Relaxed surfaces of PCu3Se4 (I-42m)

Miller indices refer to the conventional cell with roughly a = 5.5 Å, c = 10.8 Å. A slab's termination, or an adsorbate's site, needn't be the most stable one. Unless it was free, the lattice is the bulk crystal's, which may come from another functional.

A (102) slab (15 Cu, 5 P and 20 Se atoms), relaxed in r2SCAN:
40
Lattice="5.4984 0 0 0 15.4274 0 0 0 21.9632" pbc="T T F"
Se 1.519 3.9 6.789
Se 1.381 7.914 7.07
P 2.899 9.605 7.12
Se 1.46 11.381 7.054
Se 1.2 15.366 7.169
Cu 2.313 5.868 7.644
Cu 2.355 1.961 7.685
Cu 2.372 13.394 7.715
Cu 0.364 3.898 8.809
Se 4.305 1.961 8.989
Cu 0.046 7.743 9.044
Cu 0.1 11.474 8.987
P 0.005 15.405 9.034
Se 4.181 5.726 9.089
Se 4.074 9.645 9.135
Se 4.24 13.474 9.073
Cu 2.789 1.927 10.822
Se 1.353 0.026 10.924
Se 1.467 3.904 10.957
P 2.863 5.754 10.982
Se 1.467 7.604 11.006
Se 1.353 11.482 11.039
Cu 2.743 13.468 10.982
Cu 2.789 9.581 11.141
Se 4.074 1.863 12.828
Cu 0.046 3.765 12.919
Se 4.181 5.782 12.875
P 0.005 11.531 12.93
Se 4.24 13.461 12.891
Cu 0.1 0.034 12.976
Se 4.305 9.547 12.974
Cu 0.364 7.61 13.154
Cu 2.372 13.541 14.248
Cu 2.313 5.64 14.319
Cu 2.355 9.547 14.278
P 2.899 1.903 14.843
Se 1.2 11.569 14.794
Se 1.46 0.127 14.909
Se 1.381 3.594 14.893
Se 1.519 7.608 15.174
